Relaxed structures from a DFT study of BuOH adsorbed on amorphous SiO2 with 2.1 OSiMe3 and 2.1 OH per nm²

They can include metastable forms and reference structures, such as a clean host or a free molecule. Learned potentials proposed many of the starting structures, and made any amorphous part.

A slab (C13H46O61Si32), relaxed in r2SCAN+rVV10 with the first 34 atoms held:
152
Lattice="12.0481 0 0 -0.1842 12.0409 0 0 0 35" pbc="T T F"
H 6.495 8.504 5
H 1.397 2.37 5.221
H 5.891 4.253 5.189
H 11.44 11.547 5.236
O 0.269 11.591 5.618
O 0.771 2.226 5.933
O 8.161 3.645 6.092
H 10.633 4.226 6.212
Si 6.606 3.958 6.436
Si 6.571 8.685 6.449
Si 0.771 0.764 6.654
O 7.192 10.182 6.744
H 2.94 4.14 6.884
Si 9.444 3.98 7.027
O 5.941 2.668 7.147
O 7.549 7.546 7.092
O 5.076 8.57 7.086
O 2.237 0.405 7.21
O 6.488 5.182 7.481
O 9.145 0.083 7.704
O 11.695 0.874 7.784
O 9.067 5.368 7.81
O 3.884 10.753 7.875
O 9.703 2.679 7.951
Si 7.654 6.183 7.968
Si 7.948 10.878 8
Si 3.326 0.06 8.346
Si 10.2 1.178 8.301
Si 4.285 9.267 8.312
O 8.806 9.659 8.647
O 2.967 8.441 8.835
O 6.863 11.426 9.101
O 5.329 9.28 9.562
O 2.308 11.819 9.685
Si 3.015 4.299 8.331
O 3.028 5.895 8.465
O 4.473 1.161 8.661
Si 5.365 2.514 8.667
O 4.379 3.741 8.99
O 1.8 3.615 9.162
O 7.304 6.466 9.514
Si 2.862 7.023 9.577
O 6.532 2.624 9.8
O 10.348 1.097 9.903
Si 9.179 9.466 10.216
O 1.421 6.792 10.286
O 10.669 9.999 10.452
O 11.73 3.274 10.565
O 4.137 7.039 10.592
Si 1.296 3.322 10.677
O 9 7.961 10.748
Si 7.1 11.502 10.701
O 9.045 3.169 10.777
Si 10.455 2.356 10.933
Si 4.982 8.399 10.925
O 7.96 0.867 11.041
Si 7.607 2.444 11.006
Si 7.666 7.056 10.968
Si 1.994 0.301 11.125
O 8.152 10.352 11.11
O 1.968 1.933 11.216
O 0.3 11.84 11.312
O 6.418 7.961 11.524
O 1.686 4.579 11.662
Si 1.164 6.125 11.745
Si 11.427 10.602 11.739
O 5.84 11.359 11.711
O 3.999 9.27 11.871
O 7.97 5.892 12.019
O 0.307 9.377 12.246
O 11.688 6.172 12.305
O 2.716 11.617 12.261
O 10.754 1.798 12.414
O 7.091 2.779 12.505
O 1.928 7.171 12.748
O 10.35 11.198 12.813
Si 3.351 10.288 12.949
Si 1.137 8.492 13.318
H 7.864 10.246 13.332
Si 5.906 11.356 13.358
Si 10.29 0.657 13.453
Si 8.505 5.686 13.543
O 9.246 4.238 13.598
O 8.735 0.953 13.772
Si 11.234 6.561 13.841
O 9.65 6.837 13.838
O 6.2 0.802 13.934
Si 7.407 1.894 13.853
O 2.271 9.497 13.881
O 7.068 10.332 13.872
O 4.524 10.766 13.941
H 9.956 4.163 14.247
O 0.013 7.897 14.328
H 6.204 8.747 14.412
O 7.324 5.802 14.615
H 6.753 6.615 14.623
O 5.77 7.915 14.667
O 11.156 0.741 14.801
H 1.899 3.395 14.771
O 11.593 5.347 14.835
O 7.396 2.748 15.195
H 4.328 3.205 15.152
H 10.364 9.733 15.213
H 5.093 4.793 15.276
H 0.484 2.552 15.396
H 2.474 6.296 15.509
C 1.259 3.279 15.649
H 4.05 8.585 15.603
C 4.851 3.885 15.83
H 8.94 10.599 15.806
H 1.153 10.839 15.807
C 5.008 8.125 15.863
C 9.988 10.367 16.019
Si 0.515 4.91 16.118
Si 11.008 11.911 16.221
H 4.806 7.125 16.257
C 1.827 6.204 16.385
H 1.872 2.864 16.452
Si 6.397 3.081 16.476
H 5.915 9.966 16.491
H 1.54 0.352 16.615
H 5.4 0.818 16.646
H 4.162 4.139 16.638
H 1.395 7.184 16.596
H 7.746 8.282 16.556
C 0.736 11.494 16.575
C 5.731 8.964 16.898
H 10.012 9.775 16.938
H 7.717 5.059 17.089
H 9.491 1.339 17.23
H 2.461 5.927 17.232
C 5.975 1.465 17.313
H 10.595 4.125 17.389
C 7.039 8.355 17.388
C 10.469 0.964 17.543
H 0.83 10.98 17.536
H 6.878 0.923 17.61
C 7.354 4.182 17.628
C 11.439 4.787 17.595
H 11.111 1.825 17.741
H 6.854 7.327 17.719
H 5.047 9.103 17.745
H 11.03 5.768 17.853
H 8.212 3.656 18.054
H 5.38 1.631 18.215
H 7.839 10.192 18.217
H 10.338 0.422 18.483
H 11.961 4.402 18.474
H 6.731 4.521 18.459
C 7.652 9.16 18.526
H 8.601 8.733 18.857
H 6.982 9.192 19.388

A slab (C13H46O61Si32), relaxed in r2SCAN+rVV10 with the first 34 atoms held:
152
Lattice="12.0481 0 0 -0.1842 12.0409 0 0 0 35" pbc="T T F"
H 6.495 8.504 5
H 1.397 2.37 5.221
H 5.891 4.253 5.189
H 11.44 11.547 5.236
O 0.269 11.591 5.618
O 0.771 2.226 5.933
O 8.161 3.645 6.092
H 10.633 4.226 6.212
Si 6.606 3.958 6.436
Si 6.571 8.685 6.449
Si 0.771 0.764 6.654
O 7.192 10.182 6.744
H 2.94 4.14 6.884
Si 9.444 3.98 7.027
O 5.941 2.668 7.147
O 7.549 7.546 7.092
O 5.076 8.57 7.086
O 2.237 0.405 7.21
O 6.488 5.182 7.481
O 9.145 0.083 7.704
O 11.695 0.874 7.784
O 9.067 5.368 7.81
O 3.884 10.753 7.875
O 9.703 2.679 7.951
Si 7.654 6.183 7.968
Si 7.948 10.878 8
Si 3.326 0.06 8.346
Si 10.2 1.178 8.301
Si 4.285 9.267 8.312
O 8.806 9.659 8.647
O 2.967 8.441 8.835
O 6.863 11.426 9.101
O 5.329 9.28 9.562
O 2.308 11.819 9.685
Si 3.011 4.296 8.335
O 3.008 5.891 8.48
O 4.472 1.163 8.659
Si 5.365 2.514 8.666
O 4.381 3.743 8.99
O 1.8 3.601 9.162
O 7.308 6.46 9.518
Si 2.851 7.026 9.587
O 6.539 2.617 9.794
O 10.34 1.097 9.906
Si 9.195 9.472 10.211
O 1.414 6.804 10.309
O 10.674 10.025 10.459
O 11.734 3.262 10.575
O 4.135 7.033 10.596
Si 1.301 3.316 10.681
O 9.011 7.964 10.731
Si 7.096 11.48 10.702
O 9.042 3.16 10.805
Si 10.456 2.347 10.946
Si 4.974 8.406 10.918
Si 7.601 2.43 11.008
Si 7.669 7.075 10.963
Si 2.007 0.296 11.135
O 7.938 0.85 11.07
O 8.163 10.345 11.105
O 1.979 1.929 11.221
O 0.315 11.837 11.344
O 6.411 7.972 11.518
O 1.7 4.58 11.654
O 5.837 11.277 11.695
Si 1.162 6.119 11.765
O 3.954 9.257 11.84
Si 11.412 10.618 11.766
O 7.976 5.948 12.055
O 0.261 9.367 12.271
O 2.744 11.623 12.265
O 10.739 1.807 12.432
O 11.701 6.149 12.352
O 7.064 2.764 12.5
O 1.94 7.176 12.761
O 10.33 11.232 12.825
Si 3.355 10.277 12.947
H 7.865 10.124 13.218
Si 1.12 8.498 13.333
Si 5.94 11.252 13.346
Si 10.282 0.683 13.496
Si 8.368 5.952 13.641
H 3.959 7.065 13.555
Si 7.337 1.845 13.832
O 9.673 6.924 13.839
O 7.167 10.336 13.848
O 6.182 0.723 13.882
O 8.739 1.038 13.851
H 4.324 3.019 13.903
Si 11.237 6.547 13.887
O 2.251 9.514 13.872
O 4.549 10.692 13.933
H 5.042 4.632 14.02
O 8.877 4.488 14.089
H 6.3 6.825 14.227
O 4.609 7.372 14.199
O 0.039 7.881 14.362
C 4.576 3.828 14.595
O 7.147 6.456 14.552
H 8.291 4.005 14.694
O 11.158 0.745 14.836
O 11.631 5.362 14.883
H 3.637 4.208 15.005
O 7.15 2.75 15.16
H 10.515 9.65 15.267
H 2.967 7.001 15.409
C 4.041 7.188 15.513
H 6.263 8.781 15.607
H 9.022 10.498 15.677
H 0.539 2.747 15.95
Si 5.717 3.205 15.93
H 3.791 9.267 15.944
H 1.212 10.975 15.858
H 4.495 6.298 15.963
C 10.049 10.31 16.001
H 4.656 0.969 16.069
Si 10.997 11.893 16.248
H 1.863 3.857 16.309
C 4.293 8.401 16.382
Si 11.728 4.989 16.494
C 0.858 3.555 16.612
H 9.63 3.676 16.622
C 5.772 8.711 16.58
C 0.737 11.567 16.644
H 1.482 0.458 16.745
H 6.654 5.362 16.691
C 4.978 1.728 16.784
H 5.543 10.849 16.787
H 9.995 9.761 16.946
H 9.338 5.384 16.96
C 10.032 4.556 17.125
H 1.317 6.773 17.063
H 6.253 7.88 17.108
C 6.216 4.487 17.175
H 9.327 1.109 17.282
H 11.712 7.334 17.295
C 5.984 10.014 17.337
H 4.103 2.035 17.365
C 0.328 6.474 17.417
H 3.817 8.217 17.354
H 5.688 1.267 17.475
H 7.046 10.228 17.474
C 10.351 0.86 17.575
H 0.923 3.162 17.629
H 0.836 11.012 17.581
H 10.879 1.794 17.773
H 5.356 4.815 17.765
H 6.953 4.071 17.866
H 10.055 4.35 18.199
H 5.515 9.987 18.324
H 10.301 0.297 18.51
H 0.406 6.262 18.487

A slab (C13H46O61Si32), relaxed in r2SCAN+rVV10 with the first 34 atoms held:
152
Lattice="12.0481 0 0 -0.1842 12.0409 0 0 0 35" pbc="T T F"
H 6.495 8.504 5
H 1.397 2.37 5.221
H 5.891 4.253 5.189
H 11.44 11.547 5.236
O 0.269 11.591 5.618
O 0.771 2.226 5.933
O 8.161 3.645 6.092
H 10.633 4.226 6.212
Si 6.606 3.958 6.436
Si 6.571 8.685 6.449
Si 0.771 0.764 6.654
O 7.192 10.182 6.744
H 2.94 4.14 6.884
Si 9.444 3.98 7.027
O 5.941 2.668 7.147
O 7.549 7.546 7.092
O 5.076 8.57 7.086
O 2.237 0.405 7.21
O 6.488 5.182 7.481
O 9.145 0.083 7.704
O 11.695 0.874 7.784
O 9.067 5.368 7.81
O 3.884 10.753 7.875
O 9.703 2.679 7.951
Si 7.654 6.183 7.968
Si 7.948 10.878 8
Si 3.326 0.06 8.346
Si 10.2 1.178 8.301
Si 4.285 9.267 8.312
O 8.806 9.659 8.647
O 2.967 8.441 8.835
O 6.863 11.426 9.101
O 5.329 9.28 9.562
O 2.308 11.819 9.685
Si 3.017 4.299 8.332
O 3.03 5.895 8.463
O 4.473 1.162 8.66
Si 5.366 2.514 8.667
O 4.382 3.742 8.989
O 1.804 3.615 9.165
O 7.303 6.47 9.513
Si 2.86 7.022 9.575
O 6.533 2.622 9.801
O 10.348 1.096 9.902
Si 9.177 9.469 10.217
O 1.418 6.791 10.281
O 10.665 10.005 10.454
O 11.731 3.272 10.56
O 4.135 7.038 10.59
Si 1.297 3.322 10.678
Si 7.097 11.506 10.7
O 9.047 3.169 10.772
O 8.998 7.964 10.751
Si 10.456 2.356 10.93
Si 4.982 8.397 10.924
O 7.965 0.867 11.042
Si 7.609 2.443 11.005
Si 7.669 7.052 10.968
Si 1.998 0.299 11.128
O 8.146 10.352 11.11
O 1.971 1.933 11.219
O 0.302 11.843 11.315
O 6.415 7.948 11.532
O 1.679 4.582 11.663
Si 1.156 6.128 11.74
Si 11.429 10.604 11.739
O 5.834 11.371 11.707
O 4.01 9.262 11.885
O 7.987 5.883 12.009
O 0.311 9.38 12.239
O 11.678 6.182 12.296
O 2.721 11.611 12.26
O 10.758 1.796 12.409
O 7.096 2.778 12.505
O 1.92 7.173 12.745
O 10.352 11.197 12.816
Si 3.356 10.285 12.959
Si 1.135 8.497 13.317
H 7.875 10.275 13.275
Si 5.909 11.359 13.355
Si 10.298 0.658 13.452
Si 8.516 5.661 13.532
O 9.273 4.22 13.57
O 8.745 0.957 13.776
Si 11.236 6.563 13.838
O 7.091 10.342 13.836
O 6.21 0.802 13.94
Si 7.414 1.896 13.855
O 9.648 6.819 13.853
O 2.271 9.497 13.884
O 4.533 10.766 13.943
H 9.974 4.141 14.228
O 0 7.909 14.321
H 6.462 8.744 14.493
O 7.321 5.748 14.591
H 1.929 3.362 14.65
H 6.839 6.612 14.704
O 11.175 0.747 14.792
O 11.625 5.351 14.824
O 6.164 8.037 15.091
O 7.409 2.761 15.189
H 0.518 2.566 15.343
H 4.374 3.261 15.269
H 2.58 6.285 15.258
H 10.278 9.761 15.381
H 5.092 4.856 15.524
C 1.32 3.274 15.555
H 8.886 10.759 15.817
H 1.085 10.752 15.92
C 4.9 3.889 15.993
Si 0.644 4.931 16.037
C 9.901 10.48 16.113
C 1.993 6.204 16.177
Si 10.999 11.978 16.247
H 1.954 2.853 16.339
H 3.832 8.746 16.311
H 1.594 7.192 16.418
C 6.631 8.376 16.408
H 6.906 9.435 16.423
Si 6.483 3.078 16.525
H 1.555 0.322 16.58
H 7.532 7.789 16.625
C 0.706 11.498 16.623
H 5.509 0.811 16.706
H 4.232 4.04 16.844
H 2.685 5.922 16.975
H 7.813 5.063 17.085
H 9.834 9.965 17.075
H 9.573 1.552 17.175
H 4.637 10.031 17.183
C 4.319 8.984 17.26
C 6.113 1.447 17.357
H 5.264 7.043 17.372
C 5.55 8.101 17.429
C 10.519 1.124 17.519
H 10.802 4.244 17.479
H 7.031 0.904 17.599
C 7.491 4.177 17.636
C 11.686 4.874 17.602
H 0.775 11.073 17.628
H 11.216 1.947 17.692
H 11.341 5.875 17.873
H 8.378 3.661 18.013
H 5.56 1.593 18.29
H 2.437 9.427 18.251
H 0.214 4.483 18.445
H 5.985 8.253 18.424
C 3.338 8.832 18.413
H 10.338 0.633 18.478
H 6.907 4.503 18.5
H 3.031 7.791 18.536
H 3.787 9.155 19.356

A slab (C13H46O61Si32), relaxed in r2SCAN+rVV10 with the first 34 atoms held:
152
Lattice="12.0481 0 0 -0.1842 12.0409 0 0 0 35" pbc="T T F"
H 6.495 8.504 5
H 1.397 2.37 5.221
H 5.891 4.253 5.189
H 11.44 11.547 5.236
O 0.269 11.591 5.618
O 0.771 2.226 5.933
O 8.161 3.645 6.092
H 10.633 4.226 6.212
Si 6.606 3.958 6.436
Si 6.571 8.685 6.449
Si 0.771 0.764 6.654
O 7.192 10.182 6.744
H 2.94 4.14 6.884
Si 9.444 3.98 7.027
O 5.941 2.668 7.147
O 7.549 7.546 7.092
O 5.076 8.57 7.086
O 2.237 0.405 7.21
O 6.488 5.182 7.481
O 9.145 0.083 7.704
O 11.695 0.874 7.784
O 9.067 5.368 7.81
O 3.884 10.753 7.875
O 9.703 2.679 7.951
Si 7.654 6.183 7.968
Si 7.948 10.878 8
Si 3.326 0.06 8.346
Si 10.2 1.178 8.301
Si 4.285 9.267 8.312
O 8.806 9.659 8.647
O 2.967 8.441 8.835
O 6.863 11.426 9.101
O 5.329 9.28 9.562
O 2.308 11.819 9.685
Si 3.013 4.299 8.332
O 3.017 5.894 8.462
O 4.472 1.162 8.66
Si 5.363 2.514 8.664
O 4.381 3.743 8.99
O 1.8 3.61 9.162
O 7.312 6.458 9.518
Si 2.856 7.022 9.577
O 6.538 2.611 9.79
O 10.337 1.1 9.906
Si 9.194 9.47 10.213
O 1.416 6.793 10.289
O 10.668 10.034 10.466
O 11.733 3.265 10.566
O 4.142 7.027 10.579
Si 1.301 3.324 10.681
O 9.013 7.963 10.734
Si 7.097 11.481 10.702
O 9.036 3.164 10.801
Si 10.454 2.356 10.938
Si 4.976 8.394 10.917
Si 7.598 2.429 11.003
Si 7.671 7.069 10.964
Si 2.007 0.303 11.132
O 7.943 0.85 11.07
O 8.159 10.341 11.109
O 1.983 1.936 11.218
O 0.309 11.857 11.341
O 6.418 7.971 11.512
O 1.69 4.585 11.657
O 5.842 11.285 11.704
Si 1.163 6.13 11.755
Si 11.413 10.634 11.767
O 3.972 9.248 11.855
O 7.99 5.933 12.046
O 11.691 6.164 12.327
O 0.274 9.398 12.275
O 2.743 11.621 12.261
O 10.732 1.823 12.428
O 7.05 2.759 12.494
O 1.922 7.195 12.74
O 10.332 11.247 12.833
Si 3.354 10.275 12.944
H 7.815 10.071 13.191
Si 1.128 8.507 13.327
Si 5.939 11.255 13.351
Si 10.275 0.702 13.489
Si 8.396 5.944 13.624
Si 7.328 1.855 13.831
O 9.684 6.932 13.838
O 6.185 0.72 13.905
O 8.735 1.054 13.86
H 4.271 3.426 13.947
Si 11.252 6.564 13.866
O 2.261 9.515 13.881
O 7.171 10.337 13.858
O 4.55 10.688 13.934
O 8.902 4.471 14.052
H 5.19 4.929 14.16
O 0.03 7.908 14.352
O 7.132 6.489 14.462
H 8.332 3.998 14.679
C 4.652 4.138 14.685
O 11.154 0.775 14.831
O 11.662 5.375 14.849
O 7.142 2.776 15.148
H 3.787 4.598 15.172
H 7.339 7.013 15.267
H 10.344 9.74 15.344
H 8.913 10.701 15.766
H 4.508 1.166 15.917
H 0.42 2.705 15.895
Si 5.745 3.305 15.934
H 1.114 10.932 15.934
H 1.862 3.698 16.083
H 5.919 9.772 16.132
C 9.931 10.436 16.077
H 8.114 8.793 16.197
Si 10.954 11.985 16.27
H 3.501 9.231 16.448
C 0.873 3.493 16.5
Si 11.869 5.026 16.451
O 7.953 7.916 16.567
C 4.894 1.833 16.691
H 9.662 3.94 16.74
H 3.785 10.95 16.676
C 0.669 11.581 16.693
H 1.463 0.444 16.756
H 6.912 5.291 16.797
H 1.648 6.666 16.801
H 9.88 9.917 17.039
H 9.578 5.675 17.068
H 5.361 7.548 17.114
C 5.501 9.7 17.141
C 4.003 9.964 17.085
H 9.319 1.303 17.226
C 6.352 4.47 17.248
C 10.186 4.775 17.209
H 0.087 7.367 17.221
H 5.57 1.256 17.327
H 4.05 2.157 17.307
C 0.687 6.456 17.278
H 1.009 3.116 17.517
C 10.323 1.017 17.555
H 10.883 1.933 17.748
C 5.824 8.331 17.727
H 5.994 10.473 17.744
H 0.739 11.061 17.652
H 5.515 4.897 17.806
C 7.308 8.045 17.842
H 7.008 3.96 17.957
H 3.558 9.905 18.082
H 10.248 4.577 18.282
H 0.876 6.242 18.334
H 7.48 7.093 18.348
H 7.809 8.83 18.421
H 10.222 0.479 18.502
H 5.385 8.246 18.729

A slab (C9H36O60Si32), relaxed in r2SCAN+rVV10 with the first 34 atoms held:
137
Lattice="12.0481 0 0 -0.1842 12.0409 0 0 0 31" pbc="T T F"
H 6.495 8.504 5
H 1.397 2.37 5.221
H 5.891 4.253 5.189
H 11.44 11.547 5.236
O 0.269 11.591 5.618
O 0.771 2.226 5.933
O 8.161 3.645 6.092
H 10.633 4.226 6.212
Si 6.606 3.958 6.436
Si 6.571 8.685 6.449
Si 0.771 0.764 6.654
O 7.192 10.182 6.744
H 2.94 4.14 6.884
Si 9.444 3.98 7.027
O 5.941 2.668 7.147
O 7.549 7.546 7.092
O 5.076 8.57 7.086
O 2.237 0.405 7.21
O 6.488 5.182 7.481
O 9.145 0.083 7.704
O 11.695 0.874 7.784
O 9.067 5.368 7.81
O 3.884 10.753 7.875
O 9.703 2.679 7.951
Si 7.654 6.183 7.968
Si 7.948 10.878 8
Si 3.326 0.06 8.346
Si 10.2 1.178 8.301
Si 4.285 9.267 8.312
O 8.806 9.659 8.647
O 2.967 8.441 8.835
O 6.863 11.426 9.101
O 5.329 9.28 9.562
O 2.308 11.819 9.685
Si 3.015 4.298 8.331
O 3.026 5.894 8.463
O 4.473 1.162 8.66
Si 5.366 2.513 8.667
O 4.38 3.741 8.99
O 1.8 3.614 9.162
O 7.302 6.466 9.514
Si 2.859 7.022 9.574
O 6.535 2.624 9.799
O 10.347 1.097 9.904
Si 9.186 9.471 10.214
O 1.416 6.792 10.28
O 10.674 10.005 10.452
O 11.73 3.271 10.566
O 4.135 7.036 10.588
Si 1.296 3.32 10.677
O 9.002 7.963 10.744
Si 7.097 11.495 10.706
O 9.044 3.166 10.787
Si 10.455 2.352 10.937
Si 4.978 8.4 10.921
O 7.956 0.863 11.045
Si 7.604 2.438 11.009
Si 7.666 7.064 10.961
Si 2.003 0.3 11.13
O 8.159 10.352 11.106
O 1.973 1.934 11.218
O 0.308 11.842 11.323
O 6.41 7.95 11.529
O 1.685 4.581 11.659
Si 1.162 6.128 11.741
Si 11.427 10.608 11.744
O 5.849 11.333 11.722
O 3.995 9.259 11.873
O 7.979 5.903 12.018
O 0.301 9.378 12.249
O 11.69 6.173 12.312
O 2.732 11.619 12.261
O 10.757 1.8 12.419
O 7.081 2.775 12.505
O 1.929 7.177 12.739
O 10.347 11.205 12.814
Si 3.366 10.291 12.955
Si 1.144 8.5 13.316
H 7.909 10.258 13.335
Si 5.939 11.315 13.377
Si 10.288 0.662 13.462
Si 8.516 5.723 13.536
O 9.203 4.26 13.655
O 8.739 0.978 13.784
O 9.664 6.855 13.843
O 6.203 0.779 13.931
Si 7.388 1.886 13.854
Si 11.25 6.569 13.85
O 2.276 9.501 13.877
O 7.119 10.33 13.881
O 4.544 10.738 13.946
H 9.919 4.187 14.297
O 0.026 7.903 14.333
H 1.93 3.432 14.455
O 7.302 5.898 14.598
H 6.846 6.743 14.596
O 11.159 0.741 14.806
O 11.592 5.358 14.853
H 0.565 2.555 15.147
O 7.353 2.771 15.176
H 2.563 6.298 15.265
H 10.358 9.713 15.293
C 1.359 3.27 15.373
H 4.357 3.308 15.453
H 1.178 10.826 15.74
H 5.117 4.865 15.784
H 8.953 10.639 15.832
Si 0.665 4.873 15.995
H 2.032 2.815 16.103
C 9.99 10.389 16.069
C 4.928 3.872 16.194
C 1.986 6.169 16.184
Si 11.05 11.911 16.226
H 1.59 0.336 16.546
H 1.564 7.137 16.462
C 0.784 11.479 16.521
Si 6.522 3.005 16.587
H 5.527 0.744 16.716
H 2.687 5.871 16.967
H 9.987 9.833 17.011
H 4.303 3.978 17.084
H 7.902 4.959 17.162
H 9.6 1.369 17.303
C 6.178 1.343 17.358
H 10.88 4.051 17.436
H 7.098 0.775 17.52
H 0.905 10.962 17.477
C 10.585 0.978 17.572
C 11.758 4.683 17.58
H 11.25 1.827 17.739
C 7.608 4.044 17.682
H 11.408 5.655 17.936
H 8.514 3.509 17.975
H 5.684 1.454 18.327
H 0.318 4.238 18.371
H 10.486 0.44 18.518
H 7.085 4.329 18.598
